Relaxed crystal structures

RbK2AsO4 (I-42m), relaxed in r2SCAN:
{"group": "I-42m", "cell": {"a": 6.432, "c": 7.438}, "sites": [["Rb", "2a", 0, 0, 0], ["K", "4d", 0, 0.5, 0.25], ["As", "2b", 0, 0, 0.5], ["O", "8i", 0.1542, 0.1542, 0.3707]]}

RbKMoO4 (C2/m), relaxed in r2SCAN:
{"group": "C2/m", "cell": {"a": 12.723, "b": 6.099, "c": 7.889, "beta": 118.93}, "sites": [["Mo", "4i", 0.1816, 0, 0.223], ["K", "4i", 0.5189, 0, 0.2352], ["Rb", "4i", 0.8538, 0, 0.2562], ["O", "4i", 0.3404, 0, 0.3686], ["O", "4i", 0.1076, 0, 0.3639], ["O", "8j", 0.1403, 0.2369, 0.0752]]}

RbK(BrO3)2 (R3m), relaxed in r2SCAN:
{"group": "R3m", "cell": {"a": 6.085, "c": 16.353}, "sites": [["Rb", "3a", 0, 0, 0], ["K", "3a", 0, 0, 0.4926], ["Br", "3a", 0, 0, 0.2366], ["Br", "3a", 0, 0, 0.739], ["O", "9b", -0.1436, 0.1436, 0.1943], ["O", "9b", -0.1438, 0.1438, 0.6967]]}

RbK(N3)2 (P4/nbm), relaxed in r2SCAN:
{"group": "P4/nbm", "origin": 1, "cell": {"a": 6.198, "c": 7.265}, "sites": [["K", "2a", 0, 0, 0], ["Rb", "2b", 0, 0, 0.5], ["N", "4h", 0, 0.5, 0.2353], ["N", "8m", 0.1342, 0.6342, 0.2354]]}

RbK(IO3)2 (R3m), relaxed in r2SCAN:
{"group": "R3m", "cell": {"a": 6.326, "c": 15.844}, "sites": [["Rb", "3a", 0, 0, 0], ["K", "3a", 0, 0, 0.4926], ["I", "3a", 0, 0, 0.2437], ["I", "3a", 0, 0, 0.745], ["O", "9b", -0.1461, 0.1461, 0.1894], ["O", "9b", -0.1466, 0.1466, 0.691]]}

RbK(IO3)2 (P21/c), relaxed in r2SCAN:
{"group": "P2_1/n", "cell": {"a": 6.773, "b": 7.046, "c": 8.283, "beta": 90.07}, "sites": [["K", "2a", 0, 0, 0], ["Rb", "2d", 0, 0, 0.5], ["I", "4e", 0.4971, 0.0227, 0.2477], ["O", "4e", 0.7319, 0.1429, 0.2381], ["O", "4e", 0.3599, 0.1324, 0.0847], ["O", "4e", 0.378, 0.1465, 0.4123]]}

RbK(IO3)2 (R3), relaxed in r2SCAN:
{"group": "R3", "cell": {"a": 6.172, "c": 18.124}, "sites": [["Rb", "3a", 0, 0, 0.355], ["K", "3a", 0, 0, 0.6542], ["I", "3a", 0, 0, 0.1369], ["I", "3a", 0, 0, 0.8705], ["O", "9b", 0.2855, 0.0542, 0.0921], ["O", "9b", 0.7275, 0.9814, 0.9151]]}

RbKTeO3 (P-3), relaxed in r2SCAN:
{"group": "P-3", "cell": {"a": 6.367, "c": 7.276}, "sites": [["K", "1a", 0, 0, 0], ["K", "1b", 0, 0, 0.5], ["Rb", "2d", "1/3", "2/3", 0.6302], ["Te", "2d", "1/3", "2/3", 0.1469], ["O", "6g", 0.1358, 0.3723, 0.2635]]}

RbK(IO3)2 (Pm), relaxed in r2SCAN:
{"group": "Pm", "cell": {"a": 6.414, "b": 6.331, "c": 4.505, "beta": 88.92}, "sites": [["Rb", "1a", 0.005, 0, 0.005], ["K", "1b", 0.491, 0.5, 0.9905], ["I", "1a", 0.494, 0, 0.4926], ["I", "1b", 0.9923, 0.5, 0.4934], ["O", "1a", 0.5267, 0, 0.0909], ["O", "1b", 0.0353, 0.5, 0.0932], ["O", "2c", 0.3133, 0.2201, 0.5332], ["O", "2c", 0.8097, 0.2817, 0.5279]]}

RbK(IO3)2 (R3), relaxed in r2SCAN:
{"group": "R3", "cell": {"a": 6.352, "c": 15.747}, "sites": [["Rb", "3a", 0, 0, 0], ["K", "3a", 0, 0, 0.4923], ["I", "3a", 0, 0, 0.2434], ["I", "3a", 0, 0, 0.7458], ["O", "9b", -0.1955, 0.0893, 0.189], ["O", "9b", -0.1123, 0.1776, 0.692]]}
